Relaxed structures: P4/mbm Hf3Ge2(110) on F-43m BN(110)

1 cell of Hf3Ge2(110) on 4 of BN(110), with [001] along [001]; the film is strained by +1.9% and −2.0% in the plane and +0.3% along its normal. The learned potential PET-MAD placed the film on the substrate, for up to three pairs of terminations. DFT then relaxed up to 6 Å on each side of the interface, with the rest of the substrate held and the rest of the film rigid, and the same atoms of each slab alone.

The interface (44 B, 12 Ge, 18 Hf and 44 N atoms), relaxed in r2SCAN+rVV10:
118
Lattice="0 3.6106 0 -10.2122 0 0 0 0 40.96" pbc="T T F"
N -8.936 2.765 6.55
N -6.383 2.765 6.55
N -3.83 2.765 6.55
N -1.277 2.765 6.55
B -7.66 3.421 6.769
B -5.107 3.421 6.769
B -2.554 3.421 6.769
B -0.001 3.421 6.769
N -7.66 0.923 7.79
N -5.106 0.923 7.79
N -2.553 0.923 7.79
N 0 0.923 7.79
B -8.936 1.801 7.772
B -6.383 1.801 7.772
B -3.83 1.801 7.772
B -1.277 1.801 7.772
N -8.936 2.706 9.097
N -6.383 2.706 9.097
N -3.83 2.706 9.097
N -1.277 2.706 9.097
B -7.659 3.607 9.114
B -5.106 3.607 9.114
B -2.553 3.607 9.114
B 0 3.607 9.114
N -7.659 0.903 10.366
N -5.106 0.903 10.366
N -2.553 0.903 10.366
N 0 0.903 10.366
B -8.936 1.805 10.366
B -6.383 1.805 10.366
B -3.83 1.805 10.366
B -1.276 1.805 10.366
B -7.659 0 11.642
B -5.106 0 11.642
B -2.553 0 11.642
B 0 0 11.642
N -8.936 2.708 11.642
N -6.383 2.708 11.642
N -3.83 2.708 11.642
N -1.276 2.708 11.642
N -7.659 0.903 12.919
N -5.106 0.903 12.919
N -2.553 0.903 12.919
N 0 0.903 12.919
B -8.936 1.805 12.919
B -6.383 1.805 12.919
B -3.83 1.805 12.919
B -1.276 1.805 12.919
B -7.659 0 14.195
B -5.106 0 14.195
B -2.553 0 14.195
B 0 0 14.195
N -8.936 2.708 14.195
N -6.383 2.708 14.195
N -3.83 2.708 14.195
N -1.276 2.708 14.195
N -7.659 0.903 15.472
N -5.106 0.903 15.472
N -2.553 0.903 15.472
N 0 0.903 15.472
B -8.936 1.805 15.472
B -6.383 1.805 15.472
B -3.83 1.805 15.472
B -1.276 1.805 15.472
N -6.382 2.719 16.749
N -1.276 2.705 16.713
B -10.201 3.602 16.733
B -2.563 3.601 16.733
B -7.666 0.001 16.757
B -5.099 0.002 16.757
N -8.932 2.704 16.763
N -3.833 2.705 16.762
B -1.28 1.769 17.946
N -2.553 0.888 18
N -0.006 0.892 18
B -6.379 1.822 18.024
N -7.66 0.93 18.061
N -5.099 0.928 18.063
B -8.946 1.799 18.074
B -3.818 1.803 18.075
N -1.272 2.616 19.167
B -2.496 3.538 19.224
B -0.051 3.541 19.223
N -8.966 2.762 19.349
N -6.378 2.752 19.278
B -7.686 3.559 19.29
B -5.071 3.559 19.293
N -3.794 2.759 19.353
Ge -1.273 1.225 20.585
Hf -6.375 1.46 20.995
Hf -9.091 3.353 21.556
Hf -3.668 3.354 21.558
Ge -6.382 3.296 22.942
Hf -1.274 1.639 23.054
Hf -8.067 1.578 24.294
Hf -4.694 1.577 24.294
Ge -10.033 3.409 24.386
Ge -2.727 3.408 24.388
Ge -6.381 3.407 25.678
Hf -1.273 1.606 26.068
Hf -8.933 3.412 26.902
Hf -3.829 3.408 26.903
Hf -6.382 1.608 27.737
Ge -1.273 3.412 28.086
Hf -9.778 1.607 29.413
Hf -2.985 1.604 29.413
Ge -7.735 3.414 29.416
Ge -5.027 3.415 29.413
Ge -1.274 3.413 30.766
Hf -6.382 1.607 31.133
Hf -8.933 3.411 31.9
Hf -3.833 3.409 31.898
Hf -1.278 1.606 32.847
Ge -6.382 3.407 33.276
Hf -8.251 1.604 34.227
Hf -4.516 1.607 34.223
Ge -10.174 3.41 34.474
Ge -2.591 3.412 34.472

The strained slab of P4/mbm Hf3Ge2(110) alone (12 Ge and 18 Hf atoms), relaxed in r2SCAN+rVV10:
30
Lattice="0 3.6106 0 -10.2122 0 0 0 0 26.88" pbc="T T F"
Ge -1.276 0.476 6.485
Hf -6.383 2.28 6.943
Hf -8.941 0.474 7.683
Hf -3.823 0.475 7.683
Hf -1.276 2.28 8.566
Ge -6.382 0.475 8.904
Ge -10.124 0.475 10.22
Ge -2.64 0.475 10.221
Hf -8.107 2.28 10.221
Hf -4.658 2.28 10.221
Ge -6.383 0.476 11.551
Hf -1.275 2.28 11.915
Hf -8.935 0.476 12.748
Hf -3.831 0.472 12.749
Hf -6.384 2.282 13.583
Ge -1.275 0.476 13.932
Ge -7.737 0.477 15.262
Ge -5.029 0.479 15.26
Hf -9.78 2.281 15.259
Hf -2.986 2.278 15.259
Ge -1.276 0.476 16.612
Hf -6.384 2.281 16.979
Hf -8.935 0.474 17.747
Hf -3.835 0.473 17.744
Hf -1.28 2.28 18.693
Ge -6.384 0.471 19.123
Hf -8.253 2.278 20.073
Hf -4.518 2.281 20.069
Ge -10.176 0.473 20.32
Ge -2.593 0.475 20.318

The interface (44 B, 12 Ge, 18 Hf and 44 N atoms), relaxed in r2SCAN+rVV10:
118
Lattice="0 3.6106 0 -10.2122 0 0 0 0 43.2" pbc="T T F"
N -8.936 2.765 7.37
N -6.383 2.765 7.37
N -3.83 2.765 7.37
N -1.277 2.765 7.37
B -7.66 3.421 7.589
B -5.107 3.421 7.589
B -2.554 3.421 7.589
B -0.001 3.421 7.589
N -7.66 0.923 8.611
N -5.106 0.923 8.611
N -2.553 0.923 8.611
N 0 0.923 8.611
B -8.936 1.801 8.593
B -6.383 1.801 8.593
B -3.83 1.801 8.593
B -1.277 1.801 8.593
N -8.936 2.706 9.918
N -6.383 2.706 9.918
N -3.83 2.706 9.918
N -1.277 2.706 9.918
B -7.659 3.607 9.934
B -5.106 3.607 9.934
B -2.553 3.607 9.934
B 0 3.607 9.934
N -7.659 0.903 11.186
N -5.106 0.903 11.186
N -2.553 0.903 11.186
N 0 0.903 11.186
B -8.936 1.805 11.186
B -6.383 1.805 11.186
B -3.83 1.805 11.186
B -1.276 1.805 11.186
B -7.659 0 12.463
B -5.106 0 12.463
B -2.553 0 12.463
B 0 0 12.463
N -8.936 2.708 12.463
N -6.383 2.708 12.463
N -3.83 2.708 12.463
N -1.276 2.708 12.463
N -7.659 0.903 13.739
N -5.106 0.903 13.739
N -2.553 0.903 13.739
N 0 0.903 13.739
B -8.936 1.805 13.739
B -6.383 1.805 13.739
B -3.83 1.805 13.739
B -1.276 1.805 13.739
B -7.659 0 15.016
B -5.106 0 15.016
B -2.553 0 15.016
B 0 0 15.016
N -8.936 2.708 15.016
N -6.383 2.708 15.016
N -3.83 2.708 15.016
N -1.276 2.708 15.016
N -7.659 0.903 16.292
N -5.106 0.903 16.292
N -2.553 0.903 16.292
N 0 0.903 16.292
B -8.936 1.805 16.292
B -6.383 1.805 16.292
B -3.83 1.805 16.292
B -1.276 1.805 16.292
B -5.11 3.603 17.544
B -2.545 3.603 17.545
N -8.936 2.705 17.563
N -6.379 2.706 17.562
N -3.828 2.711 17.569
N -1.276 2.705 17.563
B -10.205 3.609 17.579
B -7.665 3.608 17.579
N -5.095 0.924 18.842
N -2.564 0.921 18.843
N -7.65 0.909 18.881
N -0.009 0.912 18.88
B -8.935 1.805 18.898
B -6.392 1.79 18.855
B -3.828 1.8 18.856
B -1.269 1.79 18.856
B -5.1 3.501 19.915
B -2.555 3.502 19.919
N -8.935 2.73 20.072
N -6.338 2.723 20.078
N -1.317 2.721 20.077
B -10.198 3.496 20.088
B -7.672 3.494 20.09
N -3.829 2.764 20.163
Ge -7.633 0.7 22.236
Ge -0.029 0.7 22.235
Hf -5.568 2.474 22.154
Hf -2.096 2.473 22.151
Ge -3.832 0.664 23.345
Hf -8.938 2.479 23.856
Hf -6.379 0.677 24.688
Hf -1.284 0.676 24.686
Hf -3.832 2.48 25.437
Ge -8.938 0.676 25.863
Ge -5.185 0.678 27.175
Ge -2.478 0.68 27.172
Hf -7.228 2.482 27.171
Hf -0.435 2.48 27.171
Ge -8.938 0.678 28.501
Hf -3.83 2.482 28.852
Hf -6.386 0.673 29.686
Hf -1.278 0.677 29.686
Hf -8.939 2.483 30.52
Ge -3.831 0.676 30.872
Ge -7.558 0.677 32.186
Ge -0.106 0.678 32.184
Hf -5.547 2.481 32.194
Hf -2.118 2.48 32.193
Ge -3.829 0.674 33.497
Hf -8.943 2.481 33.808
Hf -6.382 0.67 34.768
Hf -1.277 0.672 34.769
Hf -3.835 2.479 35.43
Ge -8.933 0.682 35.876

The strained slab of P4/mbm Hf3Ge2(110) alone (12 Ge and 18 Hf atoms), relaxed in r2SCAN+rVV10:
30
Lattice="0 3.6106 0 -10.2122 0 0 0 0 26.88" pbc="T T F"
Ge -7.597 0.687 6.516
Ge -0.066 0.687 6.516
Hf -5.681 2.493 6.791
Hf -1.982 2.493 6.79
Ge -3.831 0.687 7.741
Hf -8.938 2.492 8.166
Hf -6.395 0.688 9.134
Hf -1.267 0.687 9.134
Hf -3.832 2.493 9.893
Ge -8.937 0.687 10.254
Ge -5.185 0.689 11.62
Ge -2.477 0.691 11.618
Hf -7.228 2.493 11.617
Hf -0.434 2.49 11.617
Ge -8.937 0.689 12.947
Hf -3.829 2.492 13.298
Hf -6.385 0.683 14.132
Hf -1.277 0.688 14.132
Hf -8.938 2.494 14.966
Ge -3.83 0.686 15.318
Ge -7.557 0.688 16.632
Ge -0.105 0.689 16.63
Hf -5.546 2.492 16.64
Hf -2.117 2.491 16.639
Ge -3.828 0.685 17.943
Hf -8.942 2.492 18.254
Hf -6.382 0.681 19.214
Hf -1.276 0.683 19.215
Hf -3.834 2.49 19.876
Ge -8.932 0.692 20.321

The interface (44 B, 12 Ge, 18 Hf and 44 N atoms), relaxed in r2SCAN+rVV10:
118
Lattice="0 3.6106 0 -10.2122 0 0 0 0 43.2" pbc="T T F"
N -8.936 2.765 6.824
N -6.383 2.765 6.824
N -3.83 2.765 6.824
N -1.277 2.765 6.824
B -7.66 3.421 7.043
B -5.107 3.421 7.043
B -2.554 3.421 7.043
B -0.001 3.421 7.043
B -8.936 1.801 8.047
B -6.383 1.801 8.047
B -3.83 1.801 8.047
B -1.277 1.801 8.047
N -7.66 0.923 8.064
N -5.106 0.923 8.064
N -2.553 0.923 8.064
N 0 0.923 8.064
N -8.936 2.706 9.371
N -6.383 2.706 9.371
N -3.83 2.706 9.371
N -1.277 2.706 9.371
B -7.659 3.607 9.388
B -5.106 3.607 9.388
B -2.553 3.607 9.388
B 0 3.607 9.388
N -7.659 0.903 10.64
N -5.106 0.903 10.64
N -2.553 0.903 10.64
N 0 0.903 10.64
B -8.936 1.805 10.64
B -6.383 1.805 10.64
B -3.83 1.805 10.64
B -1.276 1.805 10.64
B -7.659 0 11.916
B -5.106 0 11.916
B -2.553 0 11.916
B 0 0 11.916
N -8.936 2.708 11.916
N -6.383 2.708 11.916
N -3.83 2.708 11.916
N -1.276 2.708 11.916
N -7.659 0.903 13.193
N -5.106 0.903 13.193
N -2.553 0.903 13.193
N 0 0.903 13.193
B -8.936 1.805 13.193
B -6.383 1.805 13.193
B -3.83 1.805 13.193
B -1.276 1.805 13.193
B -7.659 0 14.47
B -5.106 0 14.47
B -2.553 0 14.47
B 0 0 14.47
N -8.936 2.708 14.47
N -6.383 2.708 14.47
N -3.83 2.708 14.47
N -1.276 2.708 14.47
N -7.659 0.903 15.746
N -5.106 0.903 15.746
N -2.553 0.903 15.746
N 0 0.903 15.746
B -8.936 1.805 15.746
B -6.383 1.805 15.746
B -3.83 1.805 15.746
B -1.276 1.805 15.746
B -7.67 0.005 17.037
N -8.936 2.705 17.026
N -6.39 2.712 17.01
N -3.832 2.71 17.015
N -1.283 2.703 17.022
B -10.21 3.599 17.016
B -5.116 3.605 16.99
B -2.55 3.597 17.004
N -7.654 0.913 18.333
N -5.102 0.935 18.27
N -2.566 0.914 18.333
N -0.006 0.911 18.335
B -6.395 1.804 18.306
B -3.837 1.802 18.305
B -8.928 1.799 18.369
B -1.276 1.789 18.351
B -5.117 3.528 19.334
B -10.208 3.412 19.371
B -2.547 3.43 19.377
N -6.332 2.728 19.509
N -8.959 2.74 19.585
N -3.853 2.754 19.568
N -1.291 2.758 19.579
B -7.66 3.531 19.587
Hf -5.147 2.418 21.477
Ge -7.28 0.693 21.559
Ge -3.541 0.625 22.709
Hf -8.638 2.468 23.088
Hf -1.004 0.657 23.836
Hf -6.13 0.638 23.964
Hf -3.596 2.443 24.708
Ge -8.702 0.654 25.103
Ge -4.919 0.642 26.429
Ge -2.227 0.644 26.395
Hf -6.965 2.451 26.421
Hf -0.216 2.452 26.395
Ge -8.686 0.645 27.743
Hf -3.579 2.449 28.094
Hf -6.135 0.64 28.928
Hf -1.026 0.644 28.928
Hf -8.688 2.45 29.762
Ge -3.579 0.644 30.112
Ge -7.341 0.646 31.411
Hf -5.266 2.45 31.406
Ge -10.051 0.646 31.453
Hf -1.864 2.449 31.459
Ge -3.559 0.644 32.788
Hf -8.695 2.449 33.121
Hf -6.143 0.641 33.849
Hf -1.029 0.64 34.031
Hf -3.689 2.448 34.805
Ge -8.692 0.64 35.173
Hf -6.942 2.447 36.184
Ge -4.973 0.641 36.376

The strained slab of P4/mbm Hf3Ge2(110) alone (12 Ge and 18 Hf atoms), relaxed in r2SCAN+rVV10:
30
Lattice="0 3.6106 0 -10.2122 0 0 0 0 28" pbc="T T F"
Ge -7.301 0.68 6.482
Hf -5.343 2.485 6.704
Ge -3.554 0.68 7.695
Hf -8.559 2.485 8.123
Hf -1.001 0.68 8.905
Hf -6.123 0.68 9.058
Hf -3.568 2.485 9.766
Ge -8.69 0.68 10.154
Ge -4.905 0.68 11.498
Ge -2.221 0.68 11.462
Hf -6.959 2.485 11.516
Hf -0.202 2.486 11.469
Ge -8.68 0.682 12.816
Hf -3.572 2.485 13.167
Hf -6.129 0.677 14.002
Hf -1.02 0.681 14.001
Hf -8.682 2.487 14.835
Ge -3.573 0.681 15.185
Ge -10.045 0.683 16.526
Ge -7.335 0.682 16.485
Hf -5.26 2.486 16.48
Hf -1.858 2.485 16.533
Ge -3.553 0.68 17.861
Hf -8.689 2.485 18.195
Hf -6.137 0.677 18.923
Hf -1.022 0.676 19.104
Hf -3.683 2.484 19.878
Ge -8.686 0.677 20.246
Hf -6.936 2.484 21.258
Ge -4.967 0.677 21.449
